Relaxed point defects in K3AgSn3Se8 (P4/nbm)

Each is one defect in a periodic cell, named by the atoms that it adds and removes. Nearby atoms may have rearranged, and its site needn't be the most stable one. Unless it was free, the lattice is the bulk crystal's, which may come from another functional.

One interstitial H atom (Ag4HK12Se32Sn12, charge +1), loosely relaxed in r2SCAN+rVV10:
61
Lattice="8.0665 8.0665 0 -8.0665 8.0665 0 0 0 13.4596" pbc="T T T"
K -2.069 5.969 0.007
K 2.106 10.133 0.005
Ag -2.679 10.713 0.346
Se 3.47 4.595 1.73
Se -0.547 3.483 1.797
Se -4.585 4.587 1.815
Se -7.516 7.518 1.816
Se 0.533 7.535 1.811
Se -3.45 8.603 1.821
Se 4.585 8.609 1.799
Se -0.55 11.516 1.81
Sn -2.006 2.005 3.183
Sn -6.047 6.052 3.202
Sn 2.018 6.051 3.162
Sn -1.934 10.002 3.251
K -2.007 6.02 3.64
K -6.009 10.08 3.604
K 2.044 10.081 3.632
K -2.007 14.075 3.599
Se -0.645 0.65 4.986
Se -3.344 3.346 5.009
Se 0.694 4.676 4.986
Se -4.69 7.395 5.025
Se 3.397 7.381 4.985
Se -3.307 11.378 5.035
Se 0.675 12.76 5.018
Se -0.607 8.68 5.095
Sn -6.048 6.049 6.696
Sn 2.063 6.013 6.653
Sn -1.978 10.046 6.741
Sn 6.077 10.054 6.676
Se 3.414 4.655 8.336
Se 0.699 7.361 8.342
Se -0.656 3.356 8.358
Se -4.699 4.7 8.378
Se 4.709 8.718 8.354
Se 0.666 15.464 8.375
Se -3.345 8.722 8.458
Se -0.651 11.414 8.458
K 2.087 10.1 9.746
K 1.975 2.005 9.769
K -2.034 5.979 9.752
K 6.066 6.09 9.77
Sn -2.008 2.007 10.17
Sn -6.05 6.05 10.196
Sn 2.079 5.987 10.151
Sn -2.103 10.177 10.214
H -0.016 8.08 10.59
Se -3.467 3.468 11.574
Se 0.539 4.619 11.557
Se -4.584 7.516 11.597
Se 3.446 7.533 11.554
Se 7.52 8.611 11.57
Se -3.563 11.64 11.587
Se 0.557 12.649 11.603
Se -0.641 8.714 11.769
Ag -2.005 2.004 13.417
K 1.886 1.987 13.422
Ag -6.057 6.067 13.441
Ag 1.979 6.099 13.403
K 6.075 6.176 13.423

One interstitial H atom (Ag4HK12Se32Sn12, charge -1), loosely relaxed in r2SCAN+rVV10:
61
Lattice="8.0665 8.0665 0 -8.0665 8.0665 0 0 0 13.4596" pbc="T T T"
K 2.308 10.229 0.034
Ag -2.664 10.632 0.212
Se 0.625 7.562 1.643
Se -7.529 7.554 1.75
Se -0.536 3.535 1.781
Se -4.536 4.625 1.806
Se 3.503 4.585 1.766
Se 4.636 8.626 1.775
Se -0.566 11.553 1.756
Se -3.512 8.634 1.859
Sn -1.983 2.042 3.162
Sn -6.035 6.112 3.164
Sn 2.006 6.084 3.157
Sn -1.969 10.08 3.219
K 2.053 2.078 3.616
K -1.982 6.1 3.607
K 2.015 10.095 3.597
K -2.001 14.112 3.561
Se -0.643 0.679 4.971
Se -3.346 3.378 4.975
Se 0.658 4.704 5.038
Se -4.716 7.426 4.996
Se 3.413 7.422 5.028
Se -0.626 8.747 5.013
Se -3.292 11.461 4.992
Se 0.672 12.787 4.956
Sn 2.029 6.073 6.666
Sn -2.073 10.018 6.741
Sn 6.049 10.067 6.659
Sn 2.007 14.118 6.666
Se -3.702 8.563 7.939
Se -0.661 3.351 8.342
Se 3.376 4.679 8.323
Se 0.695 7.414 8.389
Se 4.704 8.723 8.358
Se -0.725 11.316 8.405
Se 3.301 12.709 8.358
Se 0.633 15.423 8.375
K -2.09 6.084 9.575
K -6.034 10.062 9.712
K -1.988 13.99 9.74
K 1.941 10.083 9.849
Sn -1.997 2 10.156
Sn 2.092 6.016 10.155
Sn 2.016 14.105 10.189
Sn -2.158 9.676 10.298
Se -3.418 3.515 11.538
Se 0.496 4.675 11.524
Se 3.529 7.533 11.521
Se -3.56 11.569 11.482
Se -0.533 0.545 11.56
Se -4.56 7.517 11.564
Se 0.59 12.651 11.628
H -0.091 7.636 11.724
Se -0.372 8.898 12.466
Ag -1.952 2.04 13.393
K 1.945 2.063 13.368
Ag 2.128 6.015 13.389
Ag -6.044 6.067 13.431
K -2.054 6.079 13.444
K 6.054 6.082 13.369

One interstitial H atom (Ag4HK12Se32Sn12, atomic moments summing to 0.7 μB), loosely relaxed in r2SCAN+rVV10:
61
Lattice="8.0665 8.0665 0 -8.0665 8.0665 0 0 0 13.4596" pbc="T T T"
K -2.052 5.982 0.004
K 2.102 10.125 0.007
Ag -2.705 10.736 0.332
Se 3.468 4.596 1.702
Se -0.545 3.482 1.803
Se -4.579 4.584 1.821
Se -7.516 7.52 1.819
Se 0.557 7.514 1.798
Se -3.447 8.595 1.806
Se 4.587 8.606 1.803
Se -0.539 11.511 1.791
Sn -2.004 2.004 3.188
Sn 2.031 6.039 3.17
Sn -6.041 6.055 3.22
Sn -1.929 9.999 3.228
K -2.003 6.032 3.64
K -5.999 10.073 3.591
K 2.034 10.08 3.635
K -1.998 14.066 3.59
Se -0.643 0.649 4.99
Se -3.349 3.35 5.007
Se 0.699 4.669 4.999
Se -4.687 7.399 5.043
Se 3.405 7.374 5.001
Se -3.308 11.383 4.98
Se 0.678 12.763 5.032
Se -0.604 8.681 5.062
Sn 2.065 6.008 6.667
Sn -6.047 6.05 6.716
Sn -1.994 10.049 6.721
Sn 6.073 10.057 6.68
Se 3.416 4.652 8.345
Se -3.442 8.667 8.254
Se -0.628 11.475 8.295
Se -0.667 3.36 8.37
Se 0.711 7.356 8.354
Se 4.705 8.729 8.368
Se 3.361 12.77 8.408
Se 0.666 15.46 8.399
K -2.047 6.06 9.741
K 2.007 10.116 9.746
K -6.044 10.061 9.758
K -1.989 14.105 9.764
Sn -2.015 2.013 10.182
Sn 2.093 5.98 10.174
Sn -6.051 6.054 10.227
Sn -2.107 10.136 10.225
H 0.014 8.046 10.72
Se 0.517 4.611 11.539
Se 3.466 7.556 11.538
Se -3.47 3.478 11.584
Se -4.582 7.525 11.618
Se 7.516 8.615 11.578
Se -3.62 11.704 11.62
Se 0.552 12.651 11.623
Se -0.553 8.65 11.929
K 1.898 2.009 13.399
Ag 1.984 6.1 13.385
K 6.059 6.159 13.406
Ag 6.054 10.074 13.422
Ag -6.054 6.062 13.454
